Relaxed structures from a DFT study of a Si vacancy near the interface of Si3N4 on Si(001)

They can include metastable forms and reference structures, such as a clean host or a free molecule. Learned potentials proposed many of the starting structures, and made any amorphous part.

A periodic cell (H18N72Si162, charge +1, net moment 1 μB), relaxed in r2SCAN:
252
Lattice="11.5491 0 0 0 11.5491 0 0.5542 0.4135 28.1478" pbc="T T T"
N 1.55 2.403 0.091
H 7.766 6.8 0.06
N 6.615 10.621 0.124
N 0.033 4.806 0.395
H 0.235 5.801 0.374
N 4.174 0.112 0.585
Si 9.754 0.419 0.79
N 4.78 4.589 0.783
Si 5.905 3.321 0.922
Si 9.692 8.428 0.95
Si 9.965 4.511 1.061
Si 2.677 7.889 1.249
Si 2.538 11.418 1.192
Si 5.059 7.94 1.394
Si 5.654 11.317 1.407
Si 1.884 1.978 1.863
Si 5.423 5.8 2.139
Si 9.841 2.342 2.212
Si 9.655 6.39 2.352
Si 9.582 10.18 2.445
Si 1.985 6.023 2.489
Si 5.946 1.794 2.593
Si 2.089 9.683 2.626
Si 5.67 9.613 2.924
Si 7.622 5.96 3.524
Si 3.809 2.126 3.577
Si 0.18 2.244 3.574
Si 7.97 2.128 3.722
Si 11.564 6.173 3.747
Si 11.567 9.931 3.759
Si 3.838 5.887 3.871
Si 7.778 9.814 3.914
Si 3.791 9.788 4.2
Si 0.113 4.145 5.012
Si 7.802 4.093 5.019
Si 0.132 0.332 5.075
Si 3.917 3.945 5.131
Si 7.716 7.808 5.119
Si 7.816 0.248 5.189
Si 3.85 0.329 5.214
Si 11.603 8.013 5.176
Si 3.897 7.78 5.333
Si 5.888 4.044 6.447
Si 9.738 4.092 6.412
Si 9.764 0.236 6.515
Si 5.854 0.283 6.523
Si 1.984 4.067 6.48
Si 9.668 7.863 6.503
Si 1.958 0.271 6.58
Si 1.944 7.885 6.595
Si 5.871 7.874 6.577
Si 9.729 2.195 7.846
Si 1.971 2.195 7.919
Si 5.889 2.186 7.902
Si 5.882 5.937 7.891
Si 1.989 5.952 7.912
Si 9.741 5.958 7.881
Si 2.011 9.837 7.907
Si 5.87 9.847 7.871
Si 9.715 9.813 7.871
Si 3.938 2.187 9.244
Si 3.943 5.978 9.246
Si 7.828 2.185 9.251
Si 11.616 2.184 9.285
Si 11.645 5.949 9.289
Si 7.81 5.957 9.252
Si 3.953 9.817 9.255
Si 7.793 9.823 9.26
Si 11.643 9.78 9.276
Si 3.964 0.222 10.56
Si 7.829 0.232 10.569
Si 11.649 0.206 10.573
Si 3.946 4.093 10.648
Si 7.821 4.088 10.676
Si 11.661 4.081 10.703
Si 3.962 7.879 10.65
Si 7.803 7.864 10.653
Si 11.673 7.85 10.687
Si 2.046 0.227 11.919
Si 5.896 0.255 11.902
Si 9.745 11.705 11.937
Si 5.865 4.104 12.018
Si 9.735 7.818 12.047
Si 2.061 4.096 12.066
Si 9.745 4.087 12.059
Si 2.067 7.857 12.078
Si 5.872 7.859 12.056
Si 2.107 2.121 13.332
Si 9.771 2.083 13.259
Si 5.85 2.151 13.307
Si 9.755 9.781 13.325
Si 2.036 9.877 13.303
Si 5.939 9.893 13.256
Si 5.851 5.938 13.531
Si 9.761 5.946 13.553
Si 2.103 5.953 13.568
Si 7.824 2.044 14.535
Si 11.701 2.038 14.591
Si 4.011 10.03 14.562
Si 7.829 9.762 14.665
Si 11.676 9.789 14.696
Si 3.993 2.203 14.783
Si 7.782 5.865 14.906
Si 11.731 5.94 14.961
Si 3.997 5.943 15.09
Si 7.835 11.738 15.93
Si 4.106 8.228 15.971
Si 11.633 11.731 16.018
Si 4.001 0.289 16.123
Si 7.864 3.763 16.095
Si 11.718 3.808 16.099
Si 7.757 7.886 16.141
Si 11.833 7.987 16.236
Si 3.993 3.817 16.569
H 9.612 9.797 17.141
Si 9.681 0.685 17.291
Si 9.807 3.163 17.295
Si 9.737 8.306 17.304
Si 2.362 8.668 17.418
Si 6.018 11.715 17.403
Si 1.99 11.781 17.409
Si 5.894 8.534 17.472
Si 6.174 3.233 17.676
Si 1.82 3.317 17.744
N 6.061 10.14 18.187
N 2.126 10.24 18.278
N 1.64 1.641 18.489
N 6.271 1.559 18.487
N 2.78 7.429 18.585
H 6.396 6.69 18.829
N 5.654 7.381 18.756
N 9.84 3.978 18.904
H 11.596 7.18 18.94
H 6.798 10.1 18.902
N 6.675 4.33 18.992
N 1.367 4.515 18.975
Si 9.958 11.158 19.411
N 4.047 5.088 19.497
Si 4.194 6.824 19.45
N 11.163 9.89 19.455
Si 1.37 7.319 19.581
Si 9.855 8.711 19.614
Si 8.259 4.046 19.7
Si 11.367 4.225 19.796
Si 1.276 10.141 19.822
Si 0.826 1.366 20.072
N 8.781 10.073 20.133
N 10.711 0.871 20.234
Si 6.441 1.69 20.25
Si 5.41 4.313 20.254
Si 2.501 4.868 20.32
H 10.091 1.65 20.431
N 7.873 2.592 20.643
N 1.647 8.723 20.602
N 0.577 2.918 20.713
N 5.148 2.717 20.766
N 1.641 11.537 20.829
N 1.771 6.314 20.855
H 4.04 10.229 20.89
N 9.346 7.75 20.991
N 8.433 5.017 21.117
H 6.165 8.655 21.064
N 4.187 7.16 21.238
N 10.993 5.05 21.306
N 6.037 0.575 21.557
Si 2.605 7.7 21.566
Si 8.393 9.206 21.602
N 5.812 5.109 21.743
H 6.542 5.808 21.688
Si 9.629 6.133 21.685
N 6.666 9.216 21.752
N 3.124 4.381 21.899
N 4.033 10.387 21.9
Si 8.375 3.551 22.023
Si 11.326 3.482 22.102
Si 4.94 1.81 22.224
Si 2.703 11.47 22.249
Si 4.308 5.694 22.304
Si 5.745 10.571 22.301
N 3.228 1.57 22.448
N 9.865 2.742 22.409
H 11.693 8.62 22.463
H 11.053 11.595 22.785
Si 2.579 3.112 22.936
N 11.381 7.898 23.104
N 2.458 7.987 23.168
N 9.023 9.521 23.233
N 0.897 3.074 23.302
N 9.298 6.419 23.404
N 8.088 3.783 23.748
Si 9.866 8.058 23.82
N 2.127 10.785 23.803
N 10.929 11.526 23.796
N 8.293 0.947 23.906
N 5.508 2.07 23.891
Si 9.209 2.402 23.944
N 4.252 5.873 24.037
Si 1.163 7.37 24.022
N 6.107 10.829 24.009
Si 9.279 11.06 24.177
H 4.482 7.88 24.265
Si 2.714 9.211 24.317
N 1.416 5.756 24.382
Si 6.648 0.886 24.464
N 3.147 3.495 24.508
Si 8.485 5.309 24.484
N 4.359 8.807 24.659
Si 0.822 11.474 24.765
Si 0.569 2.707 24.926
H 0.663 5.294 24.88
Si 2.892 5.136 24.985
N 7.106 6.213 24.952
N 10.397 2.545 25.103
Si 5.542 5.593 25.112
Si 4.548 2.789 25.198
Si 5.615 9.742 25.258
N 1.468 8.423 25.374
N 1.377 1.381 25.544
N 10.13 8.335 25.552
N 8.854 10.795 25.852
N 5.311 4.13 26.01
N 9.33 4.955 25.985
N 11.834 10.666 26.125
N 6.626 0.98 26.212
N 0.606 3.921 26.153
N 7.042 8.811 26.25
Si 10.455 3.724 26.302
Si 11.678 8.986 26.255
Si 8.864 9.181 26.339
N 3.985 1.671 26.378
Si 6.834 7.059 26.449
N 4.833 10.51 26.533
N 5.22 6.608 26.561
N 2.954 5.158 26.805
H 4.06 9.999 26.938
Si 5.101 0.559 27.019
Si 2.362 1.518 26.97
Si 8.057 11.9 27.014
Si 4.632 5.196 27.308
Si 1.608 4.311 27.503
Si 8.754 5.082 27.628
H 10.246 3.252 27.665
N 7.803 6.49 27.721
Si 12.023 10.977 27.804
N 9.105 1.295 27.858
N 2.126 11.604 27.896
H 2.78 8.424 27.986
N 8.832 8.946 28.046
N 11.591 9.184 28.021
H 8.294 2.788 28.067
N 7.775 3.722 28.074
Si 7.12 9.354 28.119

A periodic cell (H18N72Si162, charge +2), relaxed in r2SCAN:
252
Lattice="11.5491 0 0 0 11.5491 0 0.5542 0.4135 28.1478" pbc="T T T"
N 7.007 3.545 0.034
Si 6.563 8.961 0.013
N 6.611 10.654 0.12
N 0.058 4.733 0.349
H 0.37 5.695 0.434
N 4.2 0.171 0.536
Si 9.803 0.424 0.771
Si 9.724 8.454 0.943
Si 2.54 0.131 1.027
N 2.048 1.889 1.038
Si 5.606 3.899 0.996
Si 9.985 4.506 1.032
Si 2.781 7.79 1.375
Si 5.674 11.439 1.388
Si 5.182 7.899 1.537
Si 9.876 2.381 2.252
Si 9.791 6.403 2.38
Si 5.878 2.04 2.455
Si 2.094 2.91 2.489
Si 5.84 5.852 2.453
Si 9.652 10.196 2.481
Si 2.185 5.676 2.582
Si 2.156 9.86 2.564
Si 5.722 9.727 2.931
Si 7.911 2.242 3.676
Si 7.849 6.102 3.722
Si 3.961 2.176 3.833
Si 0.141 2.396 3.769
Si 0.166 6.158 3.772
Si 0.105 10.009 3.767
Si 7.823 9.924 3.937
Si 4.035 5.917 3.99
Si 3.829 9.886 4.196
Si 0.171 0.403 5.134
Si 7.881 4.151 5.103
Si 7.841 0.369 5.187
Si 11.645 4.255 5.201
Si 7.84 7.945 5.215
Si 0.159 8.062 5.163
Si 3.912 0.347 5.347
Si 4.028 4.027 5.318
Si 3.957 7.865 5.344
Si 9.785 0.312 6.537
Si 9.784 7.956 6.544
Si 5.926 0.325 6.592
Si 2.033 4.122 6.574
Si 5.995 4.105 6.57
Si 9.743 4.154 6.556
Si 2.011 7.947 6.623
Si 5.935 7.954 6.602
Si 1.987 0.316 6.651
Si 9.778 2.232 7.925
Si 5.94 6.022 7.948
Si 5.933 9.895 7.926
Si 9.78 9.894 7.908
Si 2.017 2.238 7.985
Si 5.957 2.219 7.976
Si 2.034 6.024 7.963
Si 9.771 6.056 7.95
Si 2.05 9.883 7.955
Si 3.989 2.221 9.288
Si 7.88 2.211 9.322
Si 11.662 2.219 9.344
Si 3.989 6.031 9.283
Si 7.85 6.033 9.317
Si 11.682 6.006 9.333
Si 11.686 9.83 9.322
Si 4 9.853 9.286
Si 7.852 9.851 9.3
Si 4.001 0.25 10.588
Si 11.697 0.244 10.622
Si 7.874 0.251 10.614
Si 3.983 4.132 10.669
Si 7.859 4.132 10.708
Si 11.696 4.127 10.733
Si 3.996 7.922 10.683
Si 7.842 7.92 10.714
Si 11.704 7.902 10.726
Si 5.927 0.269 11.928
Si 2.089 0.249 11.951
Si 5.896 4.133 12.039
Si 9.785 11.72 11.973
Si 2.096 4.127 12.084
Si 9.778 4.119 12.086
Si 9.771 7.841 12.089
Si 2.1 7.88 12.104
Si 5.897 7.883 12.088
Si 2.131 2.147 13.341
Si 9.793 2.106 13.271
Si 5.867 2.17 13.311
Si 2.059 9.895 13.322
Si 5.962 9.907 13.276
Si 9.786 9.802 13.353
Si 5.871 5.957 13.547
Si 2.127 5.973 13.586
Si 9.786 5.966 13.579
Si 7.836 2.05 14.539
Si 11.724 2.045 14.598
Si 4.031 10.032 14.582
Si 7.847 9.758 14.679
Si 11.704 9.791 14.717
Si 4.009 2.219 14.793
Si 7.798 5.87 14.916
Si 11.754 5.942 14.976
Si 4.016 5.944 15.105
Si 7.853 11.735 15.917
Si 4.121 8.22 15.975
Si 11.634 11.738 16.017
Si 4.009 0.293 16.115
Si 7.865 3.768 16.09
Si 11.718 3.81 16.101
Si 7.769 7.883 16.145
Si 11.842 7.984 16.242
Si 3.995 3.82 16.578
H 9.61 9.791 17.136
Si 9.683 0.68 17.298
Si 9.8 3.16 17.288
Si 9.745 8.302 17.307
Si 2.371 8.658 17.417
Si 6.025 11.706 17.393
Si 1.996 11.774 17.414
Si 5.901 8.525 17.482
Si 6.173 3.227 17.662
Si 1.814 3.304 17.741
N 6.069 10.137 18.175
N 2.113 10.227 18.263
N 6.28 1.55 18.452
N 1.632 1.627 18.48
N 2.782 7.417 18.574
N 5.654 7.374 18.76
N 9.819 3.975 18.885
H 6.407 6.697 18.86
H 11.598 7.166 18.913
H 6.762 10.101 18.934
N 6.658 4.319 18.974
N 1.352 4.505 18.955
Si 4.191 6.804 19.446
N 11.148 9.863 19.44
Si 9.941 11.127 19.415
N 4.033 5.069 19.466
Si 1.365 7.304 19.567
Si 9.842 8.683 19.614
Si 8.238 4.034 19.686
Si 11.348 4.219 19.772
Si 1.257 10.117 19.811
Si 0.802 1.345 20.062
N 8.768 10.042 20.13
N 10.689 0.847 20.227
Si 6.43 1.659 20.221
Si 5.384 4.279 20.231
Si 2.488 4.855 20.297
H 10.067 1.624 20.425
N 7.845 2.578 20.619
N 1.643 8.703 20.589
N 5.118 2.672 20.712
N 0.538 2.901 20.677
N 1.756 6.295 20.836
N 1.612 11.509 20.805
H 4.026 10.199 20.856
N 9.324 7.715 20.976
H 6.138 8.595 21.04
N 8.403 5.004 21.101
N 4.174 7.124 21.228
N 10.968 5.037 21.277
N 6.002 0.513 21.487
Si 2.594 7.674 21.558
Si 8.365 9.156 21.593
N 5.787 5.06 21.724
H 6.523 5.754 21.675
Si 9.607 6.106 21.679
N 6.639 9.164 21.72
N 3.101 4.343 21.86
N 4.009 10.335 21.869
Si 8.324 3.541 22.007
Si 11.278 3.468 22.063
Si 4.899 1.745 22.154
Si 2.677 11.415 22.222
Si 4.29 5.655 22.295
Si 5.721 10.518 22.271
N 3.186 1.522 22.387
N 9.819 2.734 22.38
H 11.665 8.61 22.5
H 10.984 11.521 22.707
Si 2.531 3.065 22.876
N 11.352 7.853 23.099
N 0.846 3.055 23.248
N 2.442 7.933 23.162
N 8.98 9.456 23.225
N 9.279 6.368 23.402
N 8.031 3.749 23.727
N 10.877 11.448 23.718
N 8.256 0.886 23.827
N 5.487 1.983 23.797
Si 9.837 8.006 23.826
N 2.095 10.707 23.755
Si 9.144 2.356 23.9
N 4.238 5.839 24.025
Si 1.141 7.315 24.01
N 6.079 10.765 23.985
Si 9.233 11.006 24.137
H 4.459 7.824 24.3
Si 2.694 9.152 24.314
Si 6.627 0.826 24.412
N 3.123 3.432 24.427
N 1.403 5.702 24.354
Si 8.435 5.272 24.485
N 4.334 8.753 24.694
Si 0.763 11.391 24.67
Si 12.021 2.653 24.849
H 0.649 5.22 24.836
Si 2.883 5.065 24.931
N 7.074 6.212 24.935
N 10.314 2.461 25.078
Si 4.53 2.71 25.076
Si 5.535 5.529 25.099
Si 5.601 9.697 25.265
N 1.328 1.317 25.363
N 1.441 8.373 25.362
N 10.099 8.303 25.556
N 8.828 10.772 25.821
N 5.33 4.008 25.859
N 9.248 4.883 25.991
N 12.057 3.865 26.071
N 11.81 10.634 26.078
N 6.64 0.968 26.16
Si 11.656 8.952 26.238
N 3.969 1.591 26.258
Si 10.362 3.644 26.284
N 7.009 8.779 26.277
Si 8.834 9.164 26.338
Si 6.801 7.012 26.471
N 4.85 10.489 26.545
N 5.235 6.413 26.635
Si 2.327 1.405 26.731
N 2.943 5.002 26.731
Si 5.122 0.554 26.973
H 4.062 10.006 26.955
Si 8.068 11.899 26.994
Si 4.637 4.897 27.254
Si 1.539 4.234 27.383
H 10.164 3.224 27.67
Si 8.718 5.097 27.656
N 7.859 6.559 27.706
Si 12.044 10.957 27.754
N 2.152 11.575 27.795
N 9.133 1.26 27.866
N 1.886 2.629 27.967
N 11.613 9.179 28.005
H 7.847 2.977 28.14
H 8.407 7.313 28.108
H 2.926 8.278 28.092
N 8.849 8.996 28.061

A periodic cell (H18N72Si162, charge +2), relaxed in r2SCAN:
252
Lattice="11.5491 0 0 0 11.5491 0 0.5542 0.4135 28.1478" pbc="T T T"
H 7.782 6.82 0.046
N 1.564 2.386 0.104
N 6.621 10.627 0.12
H 0.244 5.802 0.336
N 0.104 4.802 0.467
N 4.176 0.105 0.583
Si 9.758 0.422 0.78
N 4.783 4.585 0.787
Si 5.919 3.322 0.919
Si 9.69 8.441 0.936
Si 10 4.507 1.074
Si 2.704 7.939 1.18
Si 2.549 11.395 1.179
Si 5.073 7.947 1.373
Si 5.66 11.315 1.403
Si 1.889 1.96 1.871
Si 5.411 5.804 2.114
Si 9.844 2.337 2.211
Si 9.618 6.401 2.335
Si 9.572 10.185 2.438
Si 5.952 1.789 2.583
Si 1.937 6.275 2.599
Si 2.079 9.68 2.653
Si 5.668 9.611 2.918
Si 7.596 5.956 3.521
Si 3.816 2.122 3.567
Si 0.178 2.229 3.573
Si 7.971 2.124 3.72
Si 11.484 6.17 3.764
Si 11.547 9.931 3.758
Si 3.837 5.882 3.861
Si 7.774 9.808 3.913
Si 3.796 9.787 4.203
Si 0.108 4.129 5.016
Si 7.791 4.087 5.013
Si 0.125 0.329 5.084
Si 3.897 3.94 5.13
Si 7.707 7.802 5.115
Si 7.81 0.243 5.187
Si 3.844 0.333 5.213
Si 11.593 8.031 5.194
Si 3.88 7.788 5.347
Si 5.878 4.042 6.442
Si 9.725 4.088 6.41
Si 9.754 0.23 6.517
Si 5.85 0.28 6.52
Si 1.973 4.066 6.486
Si 9.651 7.851 6.51
Si 1.954 0.265 6.58
Si 1.931 7.877 6.607
Si 5.867 7.861 6.58
Si 9.722 2.191 7.846
Si 1.964 2.189 7.921
Si 5.877 2.184 7.898
Si 1.98 5.945 7.923
Si 5.873 5.928 7.896
Si 9.733 5.948 7.886
Si 2.004 9.837 7.914
Si 5.856 9.844 7.867
Si 9.712 9.81 7.874
Si 3.931 2.183 9.245
Si 7.819 2.183 9.248
Si 11.608 2.181 9.285
Si 7.803 5.949 9.256
Si 11.635 5.943 9.296
Si 3.937 5.973 9.251
Si 3.948 9.811 9.259
Si 7.784 9.813 9.257
Si 11.636 9.774 9.281
Si 3.957 0.218 10.56
Si 7.82 0.228 10.563
Si 11.643 0.203 10.575
Si 3.94 4.087 10.651
Si 7.814 4.082 10.679
Si 11.655 4.074 10.707
Si 11.667 7.845 10.691
Si 3.956 7.874 10.654
Si 7.796 7.858 10.655
Si 2.041 0.222 11.92
Si 5.89 0.249 11.902
Si 9.737 11.698 11.935
Si 5.859 4.099 12.021
Si 9.729 7.813 12.049
Si 2.056 4.092 12.069
Si 9.739 4.081 12.06
Si 2.062 7.852 12.082
Si 5.867 7.854 12.059
Si 2.103 2.116 13.333
Si 5.846 2.146 13.307
Si 9.765 2.077 13.259
Si 9.75 9.777 13.325
Si 2.03 9.873 13.304
Si 5.934 9.889 13.256
Si 5.847 5.934 13.533
Si 2.099 5.949 13.571
Si 9.756 5.941 13.554
Si 7.82 2.04 14.537
Si 11.698 2.032 14.591
Si 4.007 10.028 14.563
Si 7.825 9.758 14.666
Si 11.671 9.786 14.697
Si 3.99 2.2 14.784
Si 7.779 5.861 14.907
Si 11.727 5.937 14.962
Si 3.994 5.939 15.093
Si 7.833 11.735 15.931
Si 4.104 8.225 15.971
Si 11.63 11.727 16.019
Si 4 0.286 16.123
Si 7.864 3.76 16.094
Si 11.717 3.804 16.097
Si 7.755 7.883 16.14
Si 11.83 7.983 16.236
Si 3.992 3.814 16.57
H 9.61 9.795 17.138
Si 9.679 0.683 17.292
Si 9.808 3.16 17.295
Si 9.736 8.305 17.304
Si 2.361 8.667 17.419
Si 6.017 11.712 17.405
Si 1.989 11.779 17.41
Si 5.893 8.532 17.472
Si 6.175 3.231 17.675
Si 1.821 3.315 17.743
N 6.059 10.137 18.187
N 2.125 10.238 18.278
N 1.64 1.64 18.488
N 6.272 1.557 18.486
N 2.78 7.428 18.586
H 6.395 6.683 18.821
N 5.654 7.377 18.752
N 9.843 3.975 18.904
H 11.595 7.179 18.943
H 6.794 10.097 18.904
N 6.678 4.328 18.991
N 1.369 4.513 18.974
Si 4.195 6.822 19.448
Si 9.96 11.159 19.413
N 4.049 5.086 19.498
N 11.164 9.89 19.456
Si 1.37 7.318 19.582
Si 9.857 8.712 19.613
Si 8.261 4.045 19.699
Si 11.37 4.224 19.796
Si 1.277 10.14 19.822
Si 0.828 1.367 20.073
N 8.782 10.074 20.133
N 10.713 0.874 20.235
Si 6.444 1.69 20.248
Si 5.413 4.313 20.253
Si 2.503 4.865 20.32
H 10.093 1.653 20.426
N 7.876 2.592 20.645
N 1.647 8.722 20.605
N 0.584 2.919 20.718
N 5.15 2.717 20.764
N 1.643 11.537 20.829
N 1.774 6.312 20.856
H 4.037 10.215 20.894
N 9.35 7.751 20.993
N 8.435 5.016 21.116
H 6.163 8.645 21.073
N 4.191 7.16 21.238
N 10.997 5.051 21.306
N 6.04 0.576 21.557
Si 2.608 7.698 21.564
Si 8.394 9.206 21.599
N 5.816 5.108 21.745
H 6.546 5.807 21.686
Si 9.631 6.133 21.68
N 6.667 9.214 21.754
N 3.127 4.383 21.903
N 4.035 10.386 21.902
Si 8.378 3.551 22.022
Si 11.331 3.486 22.104
Si 4.941 1.811 22.219
Si 2.705 11.472 22.245
Si 4.312 5.695 22.302
Si 5.747 10.572 22.295
N 9.871 2.745 22.411
H 11.7 8.607 22.445
N 3.231 1.571 22.45
H 11.058 11.605 22.781
Si 2.582 3.114 22.937
N 11.389 7.903 23.105
N 2.465 7.983 23.169
N 9.026 9.524 23.232
N 0.9 3.083 23.31
N 9.303 6.421 23.401
N 8.095 3.786 23.752
Si 9.871 8.06 23.81
N 2.13 10.787 23.803
N 10.934 11.533 23.791
N 8.299 0.951 23.906
N 5.512 2.073 23.888
Si 9.217 2.406 23.944
N 4.258 5.872 24.041
Si 1.169 7.371 24.022
N 6.112 10.832 24.006
Si 9.284 11.064 24.168
H 4.484 7.881 24.264
Si 2.718 9.213 24.309
N 1.42 5.759 24.396
Si 6.653 0.889 24.455
N 3.148 3.494 24.514
Si 8.494 5.312 24.48
N 4.361 8.808 24.662
Si 0.824 11.477 24.759
Si 0.577 2.715 24.933
H 0.664 5.301 24.893
Si 2.898 5.136 24.986
N 7.116 6.212 24.955
N 10.405 2.55 25.107
Si 5.551 5.591 25.109
Si 4.554 2.787 25.194
Si 5.62 9.743 25.247
N 1.476 8.424 25.376
N 1.379 1.383 25.55
N 10.136 8.335 25.547
N 8.862 10.801 25.848
N 5.322 4.126 26.011
N 9.342 4.963 25.986
N 11.835 10.668 26.12
N 6.633 0.984 26.208
N 0.609 3.922 26.18
N 7.05 8.812 26.245
Si 11.681 8.988 26.244
Si 10.457 3.722 26.307
Si 8.872 9.186 26.325
N 3.992 1.668 26.378
Si 6.844 7.057 26.448
N 4.85 10.505 26.537
N 5.231 6.605 26.566
N 2.965 5.151 26.814
H 4.044 10.015 26.899
Si 5.112 0.557 27.012
Si 2.371 1.51 26.965
Si 8.064 11.907 27.005
Si 4.644 5.189 27.302
Si 1.629 4.298 27.518
Si 8.778 5.099 27.627
H 10.239 3.257 27.671
N 7.815 6.498 27.728
Si 12.022 10.976 27.796
N 9.106 1.304 27.858
N 2.132 11.593 27.893
H 2.724 8.469 27.951
N 8.835 8.954 28.036
N 11.596 9.184 28.018
H 8.316 2.799 28.076
N 7.808 3.74 28.097
Si 7.123 9.364 28.092
